Relaxed structures: I41/amd Sn(100) on I4/mcm Nb5Si3(101)

6 cells of Sn(100) on 2 of Nb5Si3(101), with [001] along [010]; the film is strained by +5.0% and −3.8% in the plane and +0.7% along its normal. The learned potential PET-MAD placed the film on the substrate, for up to three pairs of terminations. DFT then relaxed up to 6 Å on each side of the interface, with the rest of the substrate held and the rest of the film rigid, and the same atoms of each slab alone.

The interface (Nb60Si36Sn48), relaxed in r2SCAN+rVV10:
144
Lattice="-6.6819 7.4813 0 -8.3765 -7.4813 0 0 0 38.4" pbc="T T F"
Si -12.038 0.531 7.668
Si -4.508 0.531 7.668
Nb -7.931 -7.036 7.769
Si -11.309 -3.411 7.805
Nb -7.084 0.446 7.769
Si -10.461 4.07 7.805
Nb -9.963 -1.095 7.878
Nb -2.434 -1.095 7.878
Nb -6.206 -4.518 8.133
Nb -5.359 2.963 8.133
Si -7.546 -2.217 8.218
Si -6.698 5.264 8.218
Nb -9.836 1.606 8.64
Nb -2.307 1.606 8.64
Nb -12.657 -1.606 9.192
Nb -5.128 -1.606 9.192
Si -8.337 -5.254 9.716
Si -7.489 2.227 9.716
Nb -9.682 -2.969 9.927
Nb -8.834 4.512 9.927
Nb -7.888 -0.328 10.019
Nb -7.041 7.154 10.019
Si -11.226 3.407 10.07
Si -3.696 3.407 10.07
Nb -12.629 1.15 10.269
Nb -5.1 1.15 10.269
Si -10.556 -0.494 10.463
Si -3.027 -0.494 10.463
Nb -6.951 -3.283 10.829
Nb -6.103 4.198 10.829
Nb -9.698 1.827 11.535
Nb -2.169 1.827 11.535
Si -13.658 -0.967 11.919
Si -6.129 -0.967 11.919
Nb -11.564 -2.571 12.167
Nb -4.035 -2.57 12.167
Si -5.407 -4.823 12.328
Nb -8.745 -1.09 12.294
Si -4.56 2.658 12.328
Nb -7.898 6.391 12.294
Nb -7.811 -5.948 12.46
Nb -6.964 1.534 12.46
Si -9.175 -3.683 12.687
Si -8.328 3.798 12.687
Nb -11.563 0.176 13.085
Nb -4.034 0.176 13.085
Nb -6.788 -3.117 13.774
Nb -5.941 4.364 13.774
Si -9.175 0.742 14.172
Si -1.646 0.742 14.172
Nb -10.543 3.006 14.417
Nb -3.014 3.006 14.417
Si -6.258 -5.589 14.557
Nb -9.599 -1.849 14.557
Nb -2.07 -1.849 14.557
Si -5.411 1.892 14.557
Nb -14.317 -0.364 14.697
Nb -6.788 -0.364 14.697
Si -12.197 -1.969 14.951
Si -4.678 -1.982 14.96
Nb -7.806 2.705 15.324
Nb -8.653 -4.784 15.359
Nb -11.397 0.36 16.032
Nb -3.848 0.351 16.011
Si -7.848 -2.478 16.459
Si -7.01 5.006 16.46
Nb -5.698 -4.076 16.644
Nb -4.849 3.42 16.587
Si -7.122 -6.311 16.846
Si -6.262 1.149 16.783
Nb -10.46 -2.62 16.875
Nb -8.651 0.025 16.931
Nb -9.615 4.842 16.877
Nb -1.127 0.028 16.95
Si -10.058 2.297 17.257
Si -2.516 2.306 17.272
Nb -13.285 -1.283 17.525
Nb -5.746 -1.311 17.544
Nb -7.654 2.88 18.19
Nb -8.506 -4.586 18.287
Si -3.357 -0.747 18.535
Si -10.911 -0.731 18.578
Nb -4.714 1.529 18.838
Nb -12.28 1.541 18.98
Si -7.079 0.474 19.054
Si -5.559 4.063 19.11
Si -8.02 -7.008 19.172
Nb -11.389 -3.366 19.248
Si -6.341 -3.373 19.204
Nb -8.473 -1.746 19.224
Nb -10.435 4.06 19.331
Nb -7.636 5.702 19.255
Nb -9.488 1.136 19.705
Nb -2.101 1.129 19.822
Nb -13.101 -1.238 20.271
Nb -5.531 -1.121 20.35
Sn -7.899 3.156 21.017
Sn -9.267 -3.896 21.079
Sn -2.877 -1.556 21.567
Sn -10.542 -0.921 21.585
Sn -4.575 1.123 21.843
Sn -10.86 2.612 21.804
Sn -7.696 0.097 21.906
Sn -13.379 1.098 21.991
Sn -3.942 3.917 21.998
Sn -6.815 -2.95 22.291
Sn -6.564 5.425 22.297
Sn -1.261 1.053 22.541
Sn -2.676 -1.608 24.704
Sn -11.119 -0.348 24.706
Sn -10.33 2.952 24.725
Sn -6.661 -5.389 24.84
Sn -8.8 -2.641 24.812
Sn -8.092 0.522 24.788
Sn -4.739 0.898 24.787
Sn -6.954 3.45 24.802
Sn -5.782 -1.956 24.93
Sn -4.047 4.415 24.891
Sn -10.273 -5.284 25.027
Sn -6.434 6.821 24.954
Sn -6.894 -5.131 27.795
Sn -9.122 -2.638 27.795
Sn -5.642 -2.314 27.797
Sn -2.706 -1.391 27.795
Sn -11.349 -0.144 27.795
Sn -7.87 0.18 27.797
Sn -4.934 1.103 27.795
Sn -1.454 1.427 27.797
Sn -10.097 2.674 27.797
Sn -7.161 3.597 27.795
Sn -3.681 3.92 27.797
Sn -5.909 6.414 27.797
Sn -6.686 -5.353 30.749
Sn -8.914 -2.86 30.749
Sn -2.498 -1.613 30.749
Sn -11.141 -0.366 30.749
Sn -4.725 0.881 30.749
Sn -6.953 3.375 30.749
Sn -5.835 -2.094 30.755
Sn -8.062 0.399 30.755
Sn -1.646 1.646 30.755
Sn -10.289 2.893 30.755
Sn -3.874 4.14 30.755
Sn -6.101 6.634 30.755

The strained slab of I41/amd Sn(100) alone (Sn48), relaxed in r2SCAN+rVV10:
48
Lattice="-6.6819 7.4813 0 -8.3765 -7.4813 0 0 0 22.4" pbc="T T F"
Sn -6.812 -5.196 6.83
Sn -9.038 -2.7 6.83
Sn -5.733 -2.189 6.83
Sn -2.623 -1.453 6.829
Sn -11.266 -0.207 6.829
Sn -7.959 0.307 6.829
Sn -4.851 1.039 6.829
Sn -1.543 1.555 6.829
Sn -10.186 2.8 6.829
Sn -7.078 3.534 6.83
Sn -3.772 4.046 6.829
Sn -5.999 6.54 6.83
Sn -6.676 -5.341 9.727
Sn -8.904 -2.848 9.726
Sn -5.864 -2.037 9.727
Sn -2.49 -1.6 9.726
Sn -11.132 -0.354 9.726
Sn -8.092 0.456 9.727
Sn -4.716 0.893 9.726
Sn -1.676 1.703 9.727
Sn -10.319 2.95 9.727
Sn -6.943 3.387 9.727
Sn -3.903 4.197 9.726
Sn -6.131 6.691 9.727
Sn -6.893 -5.097 12.675
Sn -9.12 -2.603 12.675
Sn -5.641 -2.279 12.677
Sn -2.705 -1.356 12.675
Sn -11.348 -0.109 12.675
Sn -7.868 0.215 12.677
Sn -4.932 1.138 12.675
Sn -1.452 1.461 12.677
Sn -10.095 2.708 12.677
Sn -7.159 3.632 12.675
Sn -3.68 3.955 12.677
Sn -5.907 6.449 12.677
Sn -6.685 -5.319 15.629
Sn -8.912 -2.825 15.629
Sn -5.833 -2.06 15.634
Sn -2.496 -1.578 15.629
Sn -11.139 -0.331 15.629
Sn -8.06 0.434 15.634
Sn -4.724 0.916 15.629
Sn -1.645 1.681 15.634
Sn -10.288 2.928 15.634
Sn -6.951 3.41 15.629
Sn -3.872 4.175 15.634
Sn -6.099 6.668 15.634

The interface (Nb60Si36Sn48), relaxed in r2SCAN+rVV10:
144
Lattice="-6.6819 7.4813 0 -8.3765 -7.4813 0 0 0 38.4" pbc="T T F"
Nb -8.863 -4.212 7.652
Nb -8.016 3.269 7.652
Nb -7.892 -6.87 8.006
Si -11.301 -3.387 8.023
Si -11.984 0.47 8.003
Si -4.454 0.47 8.003
Nb -7.045 0.611 8.006
Si -10.453 4.094 8.023
Nb -9.896 -1.178 8.202
Nb -2.367 -1.179 8.202
Nb -6.178 -4.548 8.427
Nb -5.33 2.934 8.427
Si -7.466 -2.195 8.494
Si -6.619 5.286 8.494
Nb -9.855 1.66 8.974
Nb -2.326 1.661 8.974
Nb -12.61 -1.642 9.527
Nb -5.081 -1.642 9.527
Si -8.32 -5.271 10.032
Si -7.473 2.21 10.032
Nb -9.707 -3 10.257
Nb -7.892 -0.336 10.304
Nb -8.86 4.481 10.257
Nb -7.045 7.146 10.304
Si -11.229 3.393 10.409
Si -3.7 3.393 10.409
Nb -12.639 1.122 10.586
Nb -5.11 1.122 10.586
Si -10.54 -0.496 10.795
Si -3.011 -0.496 10.795
Nb -6.949 -3.285 11.163
Nb -6.101 4.196 11.163
Nb -9.695 1.825 11.88
Nb -2.166 1.825 11.88
Si -13.666 -0.968 12.229
Si -6.137 -0.968 12.229
Nb -11.572 -2.571 12.5
Nb -4.043 -2.57 12.5
Si -5.411 -4.833 12.63
Nb -8.752 -1.092 12.63
Nb -1.223 -1.092 12.63
Si -4.564 2.649 12.63
Nb -7.808 -5.947 12.77
Nb -6.96 1.534 12.77
Si -9.175 -3.683 13.015
Si -8.328 3.798 13.015
Nb -11.563 0.176 13.413
Nb -4.034 0.176 13.413
Nb -6.788 -3.117 14.102
Nb -5.941 4.364 14.102
Si -9.175 0.742 14.5
Si -1.646 0.742 14.5
Nb -10.543 3.006 14.746
Nb -3.014 3.006 14.746
Si -6.287 -5.596 14.875
Nb -9.593 -1.865 14.908
Si -5.421 1.885 14.862
Nb -8.749 5.617 14.915
Nb -14.32 -0.372 15.049
Nb -6.782 -0.371 15.012
Si -12.209 -1.976 15.287
Si -4.678 -1.983 15.297
Nb -8.667 -4.774 15.703
Nb -7.806 2.716 15.656
Nb -11.408 0.355 16.325
Nb -3.849 0.355 16.323
Si -7.816 -2.474 16.805
Si -6.974 5.015 16.801
Nb -4.829 3.406 16.923
Nb -5.689 -4.101 16.951
Si -6.26 1.156 17.109
Si -7.136 -6.321 17.173
Nb -10.457 -2.629 17.223
Nb -8.642 0.039 17.229
Nb -9.628 4.845 17.244
Nb -1.14 0.023 17.258
Si -10.055 2.286 17.589
Si -2.516 2.289 17.624
Nb -5.693 -1.283 17.919
Nb -13.234 -1.287 17.973
Nb -7.648 2.849 18.557
Nb -8.539 -4.634 18.686
Si -10.826 -0.627 18.769
Si -3.325 -0.666 18.854
Nb -4.695 1.554 19.197
Si -6.414 -3.346 19.336
Nb -12.288 1.552 19.296
Si -8.006 -7.088 19.439
Si -7.01 0.416 19.389
Si -5.552 4.065 19.354
Nb -8.541 -1.747 19.541
Nb -7.703 5.675 19.528
Nb -11.339 -3.349 19.593
Nb -10.507 4 19.661
Nb -9.403 1.142 20.024
Nb -2.025 1.144 20.228
Sn -5.372 5.979 21.381
Sn -7.837 3.277 21.467
Sn -10.861 -0.923 21.617
Sn -9.256 -3.712 21.651
Sn -7.112 -5.649 21.829
Sn -2.917 -1.672 21.831
Sn -6.008 -2.551 21.887
Sn -4.988 0.433 21.924
Sn -4.037 3.103 21.941
Sn -10.853 2.357 22.044
Sn -7.897 -0.172 22.098
Sn -1.091 0.408 22.855
Sn -7.326 3.038 24.638
Sn -9.155 -3.261 24.725
Sn -11.297 -0.874 24.696
Sn -2.814 -2.044 24.809
Sn -4.345 3.871 24.79
Sn -6.424 6.19 24.813
Sn -6.94 -5.864 24.875
Sn -6.217 -2.539 24.869
Sn -8.39 0.151 24.904
Sn -5.042 0.294 24.866
Sn -10.729 2.632 24.887
Sn -2.305 1.651 25.079
Sn -7.196 -5.55 27.804
Sn -9.423 -3.057 27.804
Sn -5.944 -2.733 27.807
Sn -3.008 -1.81 27.804
Sn -11.65 -0.563 27.804
Sn -8.171 -0.239 27.807
Sn -5.235 0.684 27.804
Sn -1.755 1.008 27.807
Sn -10.398 2.255 27.807
Sn -7.462 3.178 27.804
Sn -3.983 3.501 27.807
Sn -6.21 5.995 27.807
Sn -6.988 -5.772 30.758
Sn -9.215 -3.279 30.758
Sn -6.136 -2.513 30.764
Sn -2.799 -2.032 30.758
Sn -11.442 -0.785 30.758
Sn -8.363 -0.02 30.764
Sn -5.027 0.462 30.758
Sn -1.948 1.227 30.764
Sn -10.591 2.474 30.764
Sn -7.254 2.956 30.758
Sn -4.175 3.721 30.764
Sn -6.402 6.215 30.764

The interface (Nb60Si36Sn48), relaxed in r2SCAN+rVV10:
144
Lattice="-6.6819 7.4813 0 -8.3765 -7.4813 0 0 0 38.4" pbc="T T F"
Nb -12.903 -1.761 7.407
Nb -5.374 -1.76 7.407
Nb -8.789 -4.218 8.036
Nb -7.942 3.263 8.036
Si -11.963 0.523 8.205
Si -4.433 0.523 8.205
Si -11.231 -3.418 8.328
Si -10.384 4.063 8.328
Nb -7.856 -6.94 8.409
Nb -7.009 0.542 8.409
Nb -9.929 -1.125 8.549
Nb -2.4 -1.125 8.549
Nb -6.126 -4.466 8.812
Nb -5.278 3.015 8.812
Si -7.498 -2.144 8.918
Si -6.651 5.337 8.918
Nb -9.862 1.666 9.367
Nb -2.333 1.666 9.367
Nb -12.605 -1.634 9.997
Nb -5.076 -1.634 9.997
Si -8.31 -5.269 10.424
Si -7.463 2.213 10.424
Nb -9.713 -2.986 10.636
Nb -8.866 4.495 10.636
Nb -7.888 -0.328 10.746
Nb -7.041 7.154 10.746
Si -11.226 3.39 10.815
Si -3.697 3.39 10.815
Nb -12.615 1.135 10.967
Nb -5.086 1.135 10.967
Si -10.511 -0.469 11.189
Si -2.982 -0.469 11.189
Nb -6.96 -3.286 11.578
Nb -6.113 4.195 11.578
Nb -9.688 1.837 12.285
Nb -2.159 1.837 12.285
Si -13.659 -0.963 12.65
Si -6.13 -0.963 12.65
Nb -11.563 -2.576 12.895
Nb -4.034 -2.576 12.895
Si -5.411 -4.833 13.035
Nb -8.752 -1.092 13.035
Nb -1.223 -1.092 13.035
Si -4.564 2.649 13.035
Nb -7.808 -5.947 13.175
Nb -6.96 1.534 13.175
Si -9.175 -3.683 13.421
Si -8.328 3.798 13.421
Nb -11.563 0.176 13.819
Nb -4.034 0.176 13.819
Nb -6.788 -3.117 14.508
Nb -5.941 4.364 14.508
Si -9.175 0.742 14.905
Si -1.646 0.742 14.905
Nb -10.534 3.021 15.148
Nb -3.019 3.006 15.166
Si -6.266 -5.596 15.272
Nb -9.591 -1.863 15.332
Si -5.432 1.871 15.282
Nb -8.736 5.619 15.319
Nb -14.317 -0.377 15.415
Nb -6.8 -0.383 15.449
Si -12.207 -1.983 15.699
Si -4.678 -1.972 15.686
Nb -8.654 -4.757 16.061
Nb -7.807 2.702 16.1
Nb -11.375 0.349 16.739
Nb -3.852 0.36 16.753
Si -7.82 -2.47 17.215
Si -6.972 4.996 17.211
Nb -4.833 3.375 17.339
Nb -5.71 -4.098 17.355
Si -7.118 -6.335 17.512
Nb -10.494 -2.655 17.635
Si -6.274 1.134 17.561
Nb -9.621 4.852 17.615
Nb -8.677 0.009 17.69
Nb -1.118 0.043 17.655
Si -10.036 2.312 17.881
Si -2.517 2.276 18.06
Nb -13.257 -1.282 18.319
Nb -5.662 -1.323 18.332
Nb -8.489 -4.617 18.919
Nb -7.688 2.783 19.032
Si -10.927 -0.679 19.231
Si -3.243 -0.617 19.206
Nb -12.317 1.593 19.608
Nb -4.811 1.524 19.697
Si -5.611 4.11 19.692
Si -7.975 -7.031 19.811
Si -6.431 -3.326 19.812
Si -7.09 0.267 19.825
Nb -8.598 -1.848 19.942
Nb -7.66 5.711 19.913
Nb -10.474 4.071 19.968
Nb -11.415 -3.382 20.06
Sn -9.593 1.223 20.801
Sn -8.974 -4.324 21.794
Sn -4.202 -0.951 21.762
Sn -8.383 4.012 22.107
Sn -5.232 5.107 22.134
Sn -1.08 -0.049 22.218
Sn -12.927 0.493 22.241
Sn -6.51 1.745 22.157
Sn -3.36 2.109 22.151
Sn -5.126 -4.181 22.299
Sn -10.472 -1.463 22.252
Sn -7.165 -1.348 22.361
Sn -8.517 -4.498 24.877
Sn -3.965 -0.837 24.966
Sn -9.819 1.298 25.018
Sn -3.416 2.37 25.031
Sn -8.681 4.095 25.037
Sn -5.578 -3.559 25.106
Sn -10.727 -2.173 25.09
Sn -7.836 -1.078 25.14
Sn -0.932 -0.021 25.098
Sn -12.759 0.502 25.12
Sn -6.352 1.598 25.13
Sn -5.639 4.895 25.05
Sn -8.59 -4.319 28.024
Sn -5.11 -3.995 28.026
Sn -10.817 -1.825 28.024
Sn -7.338 -1.502 28.026
Sn -4.402 -0.578 28.024
Sn -0.922 -0.255 28.026
Sn -13.044 0.668 28.024
Sn -9.565 0.992 28.026
Sn -6.629 1.915 28.024
Sn -3.149 2.239 28.026
Sn -8.856 4.409 28.024
Sn -5.377 4.733 28.026
Sn -8.381 -4.541 30.978
Sn -5.303 -3.776 30.984
Sn -10.609 -2.047 30.978
Sn -7.53 -1.282 30.984
Sn -4.193 -0.8 30.978
Sn -1.114 -0.035 30.984
Sn -12.836 0.446 30.978
Sn -9.757 1.212 30.984
Sn -6.421 1.693 30.978
Sn -3.342 2.459 30.984
Sn -8.648 4.187 30.978
Sn -5.569 4.952 30.984
